Relaxed structures from a DFT study of the Al-terminated θ-CuAl2(110) / 7 atomic planes of N-terminated rock-salt TiN(111) / Al-terminated θ-CuAl2(110) junction

They can include metastable forms and reference structures, such as a clean host or a free molecule. Learned potentials proposed many of the starting structures, and made any amorphous part.

One of the parted halves (Al74Cu44N76Ti57), relaxed in r2SCAN with the first 49 atoms held:
251
Lattice="12.8327 0 0 -6.3203 11.2337 0 0 0 45" pbc="T T F"
Al 4.543 0.406 6.5
Al -0.027 2.011 6.5
Al 8.236 3.616 6.5
Al 3.667 5.22 6.5
Al -0.902 6.825 6.5
Al 7.361 8.43 6.5
Al 2.792 10.035 6.5
Cu 10.959 0.406 7.26
Cu 8.674 1.208 7.26
Cu 6.39 2.011 7.26
Cu 4.105 2.813 7.26
Cu 1.82 3.616 7.26
Cu -0.465 4.418 7.26
Cu -2.749 5.22 7.26
Cu 7.799 6.023 7.26
Cu 5.514 6.825 7.26
Cu 3.229 7.628 7.26
Cu 0.945 8.43 7.26
Cu -1.34 9.232 7.26
Cu -3.625 10.035 7.26
Cu -5.909 10.837 7.26
Al 2.258 1.208 8.019
Al 10.521 2.813 8.019
Al 5.952 4.418 8.019
Al 1.382 6.023 8.019
Al -3.187 7.628 8.019
Al 5.076 9.232 8.019
Al 0.507 10.837 8.019
Al 9.561 0.08 9.372
Al 12.357 0.732 9.372
Al 4.992 1.684 9.372
Al 7.787 2.337 9.372
Al 0.422 3.289 9.372
Al 3.218 3.942 9.372
Al 8.686 4.894 9.372
Al -1.351 5.547 9.372
Al 4.116 6.499 9.372
Al 6.912 7.152 9.372
Al -0.453 8.104 9.372
Al 2.343 8.756 9.372
Al -5.023 9.708 9.372
Al -2.227 10.361 9.372
Al 2.258 1.208 10.725
Al 10.521 2.813 10.725
Al 5.952 4.418 10.725
Al 1.382 6.023 10.725
Al -3.187 7.628 10.725
Al 5.076 9.232 10.725
Al 0.507 10.837 10.725
Cu 4.106 2.827 11.433
Cu 5.512 6.834 11.448
Cu 10.966 0.404 11.458
Cu 8.679 1.188 11.504
Cu 6.408 2.006 11.472
Cu 1.813 3.634 11.46
Cu -0.476 4.419 11.481
Cu -2.774 5.202 11.509
Cu 7.796 6.022 11.481
Cu 3.221 7.631 11.495
Cu 0.951 8.43 11.497
Cu -1.328 9.232 11.464
Cu -3.611 10.031 11.456
Cu -5.9 10.843 11.483
Al 4.568 0.413 12.149
Al -0.906 6.821 12.153
Al 7.358 8.421 12.207
Al -0.03 2.021 12.258
Al 8.214 3.609 12.269
Al 3.667 5.241 12.255
Al 2.793 10.02 12.295
Al 10.089 1.496 13.548
Al 2.721 2.578 13.492
Al 5.552 3.152 13.504
Al 5.541 10.449 13.548
Al -4.512 11.132 13.523
Al -1.791 4.185 13.634
Al 0.975 4.805 13.583
Al 6.381 5.718 13.562
Al 9.171 6.333 13.639
Al 4.644 7.903 13.591
Al -2.742 8.894 13.553
Al 0.042 9.561 13.606
Al 7.257 0.956 13.664
Al 1.875 7.377 13.681
Al -0.91 6.857 14.829
Al 4.591 0.379 14.874
Al 7.439 8.419 14.941
Al -0.023 2.051 15.002
Al 8.226 3.651 15.012
Al 3.865 5.247 15.031
Al 2.58 10.088 15.078
Cu 4.222 2.757 15.442
Cu 10.896 0.219 15.539
Cu 2.27 1.261 15.549
Cu 8.667 1.298 15.649
Cu 7.73 5.952 15.643
Cu -1.395 9.223 15.614
Cu -3.64 10.061 15.602
Cu -5.93 10.839 15.648
Cu 10.58 2.798 15.699
Cu 1.959 3.756 15.654
Cu -0.354 4.521 15.732
Cu -2.685 5.299 15.743
Cu 5.562 6.901 15.692
Cu 3.319 7.797 15.771
Cu 0.867 8.408 15.767
Cu -0.879 6.561 17.245
Al 4.54 9.482 17.52
Al 3.485 0.557 17.587
Al 1.107 2.398 17.608
Al 3.837 3.627 17.618
Al 6.593 4.825 17.576
Al 1.466 5.292 17.593
Al 6.94 7.698 17.623
Al -3.17 8.891 17.634
Al -0.393 10.021 17.625
Al 11.262 1.185 17.66
Al 8.896 2.92 17.66
N 5.124 0.328 18.569
N 0.089 1.121 18.627
N 2.837 2.168 18.558
N 5.501 3.521 18.567
N 8.198 4.455 18.608
N 3.121 5.075 18.632
N 0.844 6.795 18.622
N -4.234 7.625 18.585
N 6.203 9.209 18.568
N 4.011 11.033 18.641
N 7.924 1.665 18.736
N 10.536 2.686 18.651
N 0.558 3.921 18.692
N 6.011 6.334 18.663
N 3.602 8.196 18.679
N -1.533 8.742 18.65
N 1.108 9.883 18.724
N -3.769 10.474 18.686
N -1.878 5.73 18.775
Ti 6.874 0.32 19.723
Ti 2.593 6.816 19.688
Ti 2.794 9.713 19.712
Ti 9.949 4.39 19.782
Ti 4.854 5.037 19.841
Ti -0.218 5.496 19.802
Ti -2.513 7.273 19.789
Ti 5.238 7.884 19.847
Ti 0.192 8.385 19.79
Ti 1.774 0.762 19.864
Ti 9.555 1.339 19.9
Ti 4.558 1.996 19.86
Ti -0.6 2.654 19.882
Ti 7.166 3.161 19.853
Ti 7.676 6.115 19.872
Ti -4.908 9.17 19.858
Ti 5.657 10.829 19.871
Ti 2.169 3.744 19.977
Ti -2.15 10.261 19.957
N 1.867 8.293 21.013
N 8.531 0.004 21.056
N 3.489 0.631 21.094
N 11.257 1.199 21.093
N 6.198 1.785 21.076
N 1.139 2.379 21.109
N 8.907 2.982 21.092
N 3.867 3.579 21.09
N -1.214 4.152 21.099
N 6.572 4.77 21.075
N 1.504 5.326 21.09
N 9.288 5.936 21.077
N 4.205 6.54 21.059
N -0.837 7.107 21.064
N 6.944 7.714 21.077
N -3.185 8.881 21.095
N 4.587 9.493 21.071
N -0.486 10.065 21.091
N -5.535 10.673 21.103
Ti 5.194 0.425 22.334
Ti 0.13 0.993 22.285
Ti 7.853 1.605 22.305
Ti 5.532 3.382 22.29
Ti 3.221 5.155 22.32
Ti -1.875 5.727 22.258
Ti 5.907 6.351 22.327
Ti 0.851 6.89 22.311
Ti -4.203 7.511 22.317
Ti 3.557 8.106 22.261
Ti 6.295 9.291 22.331
Ti 1.205 9.874 22.27
Ti -3.875 10.487 22.324
Ti 2.837 2.182 22.363
Ti 10.596 2.766 22.357
Ti 0.466 3.955 22.39
Ti 8.257 4.544 22.351
Ti -1.515 8.689 22.384
Ti 3.927 11.046 22.353
N 2.528 6.73 23.434
N 5.246 7.908 23.449
N 0.186 8.482 23.431
N 2.891 9.684 23.436
N 6.864 0.209 23.457
N 1.816 0.82 23.489
N 9.575 1.387 23.456
N 4.521 1.994 23.464
N -0.556 2.596 23.476
N 7.234 3.181 23.464
N 2.168 3.768 23.47
N 9.929 4.346 23.465
N 4.884 4.967 23.46
N -0.163 5.539 23.462
N 7.599 6.13 23.453
N -2.523 7.323 23.466
N -4.873 9.085 23.469
N -2.149 10.26 23.471
N 5.594 10.851 23.463
Ti 8.532 0.011 24.982
Ti 3.474 0.606 25.015
Ti 11.241 1.192 25.011
Ti 6.186 1.79 24.996
Ti 1.128 2.376 25.021
Ti 8.892 2.971 25.007
Ti 3.837 3.567 25.008
Ti -1.225 4.147 25.011
Ti 6.549 4.747 24.997
Ti 1.487 5.335 25.006
Ti 9.262 5.925 24.997
Ti 4.206 6.522 24.982
Ti -0.858 7.106 24.994
Ti 6.916 7.704 25
Ti 1.854 8.291 24.967
Ti -3.203 8.881 25.012
Ti 4.565 9.473 24.985
Ti -0.497 10.069 25.002
Ti -5.555 10.657 25.005
N 5.177 0.413 25.783
N 0.107 0.999 25.786
N 7.881 1.588 25.773
N 2.828 2.192 25.795
N 10.59 2.773 25.788
N 5.537 3.371 25.777
N 0.474 3.962 25.791
N 8.245 4.554 25.783
N 3.19 5.151 25.774
N -1.874 5.733 25.774
N 5.898 6.329 25.773
N 0.842 6.924 25.768
N -4.222 7.503 25.781
N 3.546 8.099 25.756
N -1.502 8.686 25.783
N 6.259 9.281 25.777
N 1.206 9.863 25.76
N -3.859 10.462 25.789
N 3.905 11.048 25.775

One of the parted halves (Al70Cu42), relaxed in r2SCAN with the first 49 atoms held:
112
Lattice="12.8327 0 0 -6.3203 11.2337 0 0 0 45" pbc="T T F"
Al 0.308 0.984 33.884
Al 8.571 2.589 33.884
Al 4.002 4.193 33.884
Al -0.568 5.798 33.884
Al 7.696 7.403 33.884
Al 3.126 9.008 33.884
Al -1.443 10.613 33.884
Al 10.407 0.508 35.237
Al 3.041 1.46 35.237
Al 5.837 2.112 35.237
Al -1.528 3.065 35.237
Al 1.268 3.717 35.237
Al 6.735 4.669 35.237
Al 9.531 5.322 35.237
Al 2.166 6.274 35.237
Al 4.962 6.927 35.237
Al -2.403 7.879 35.237
Al 0.392 8.532 35.237
Al 5.86 9.484 35.237
Al -4.177 10.137 35.237
Al 1.29 11.089 35.237
Al 0.308 0.984 36.59
Al 8.571 2.588 36.59
Al 4.002 4.193 36.59
Al -0.568 5.798 36.59
Al 7.696 7.403 36.59
Al 3.126 9.008 36.59
Al -1.443 10.613 36.59
Cu 9.009 0.181 37.349
Cu 6.724 0.984 37.349
Cu 4.439 1.786 37.349
Cu 2.155 2.588 37.349
Cu -0.13 3.391 37.349
Cu 10.418 4.193 37.349
Cu 8.133 4.996 37.349
Cu 5.849 5.798 37.349
Cu 3.564 6.601 37.349
Cu 1.279 7.403 37.349
Cu -1.006 8.205 37.349
Cu -3.29 9.008 37.349
Cu 7.258 9.81 37.349
Cu 4.973 10.613 37.349
Al 2.592 0.181 38.109
Al 10.856 1.786 38.109
Al 6.286 3.391 38.109
Al 1.717 4.996 38.109
Al -2.852 6.601 38.109
Al 5.411 8.205 38.109
Al 0.841 9.81 38.109
Al 0.308 0.984 28.513
Al 8.571 2.589 28.511
Al 4.002 4.194 28.511
Al -0.568 5.799 28.512
Al 7.695 7.404 28.512
Al 3.126 9.008 28.511
Al -1.443 10.612 28.512
Cu 9.008 0.181 28.967
Cu 6.724 0.984 28.967
Cu 4.44 1.786 28.966
Cu 2.155 2.588 28.966
Cu -0.13 3.391 28.965
Cu 10.418 4.193 28.966
Cu 8.133 4.996 28.966
Cu 5.848 5.799 28.967
Cu 3.564 6.601 28.967
Cu 1.279 7.404 28.967
Cu -1.005 8.206 28.967
Cu -3.29 9.008 28.967
Cu 7.258 9.811 28.967
Cu 4.972 10.612 28.967
Al 2.593 0.181 29.623
Al 10.855 1.786 29.623
Al 6.287 3.391 29.623
Al 1.717 4.996 29.623
Al -2.852 6.6 29.622
Al 5.41 8.206 29.624
Al 0.842 9.81 29.624
Al 5.331 0.677 31.061
Al 8.117 1.291 31.061
Al 0.762 2.283 31.061
Al 3.548 2.894 31.061
Al 9.025 3.888 31.061
Al -1.022 4.499 31.061
Al 4.455 5.491 31.061
Al 7.241 6.104 31.061
Al -0.115 7.095 31.062
Al 2.671 7.708 31.062
Al -4.684 8.701 31.061
Al -1.898 9.313 31.062
Al 3.58 10.307 31.062
Al 6.367 10.921 31.061
Al 2.593 0.181 32.37
Al 10.855 1.786 32.37
Al 6.286 3.391 32.369
Al 1.717 4.996 32.369
Al -2.853 6.601 32.37
Al 5.41 8.206 32.37
Al 0.842 9.81 32.37
Cu 9.008 0.181 33.149
Cu 6.724 0.984 33.147
Cu 4.439 1.786 33.149
Cu 2.155 2.589 33.147
Cu -0.13 3.391 33.148
Cu 10.418 4.194 33.146
Cu 8.133 4.996 33.149
Cu 5.849 5.798 33.147
Cu 3.564 6.6 33.149
Cu 1.279 7.403 33.147
Cu -1.006 8.205 33.149
Cu -3.29 9.008 33.147
Cu 7.257 9.81 33.148
Cu 4.973 10.613 33.147
